Relaxed structures from a DFT study of Rh2Zn11 (I-43m)

They can include metastable forms and reference structures, such as a clean host or a free molecule. Learned potentials proposed many of the starting structures, and made any amorphous part.

A crystal (Rh2Zn11), relaxed in rev-vdW-DF2:
{"group": "I-43m", "cell": {"a": 9.066}, "sites": [["Rh", "8c", 0.1723, 0.1723, 0.8277], ["Zn", "8c", 0.1067, 0.1067, 0.1067], ["Zn", "12e", 0, 0, 0.3565], ["Zn", "24g", 0.0423, 0.3087, 0.3087]]}
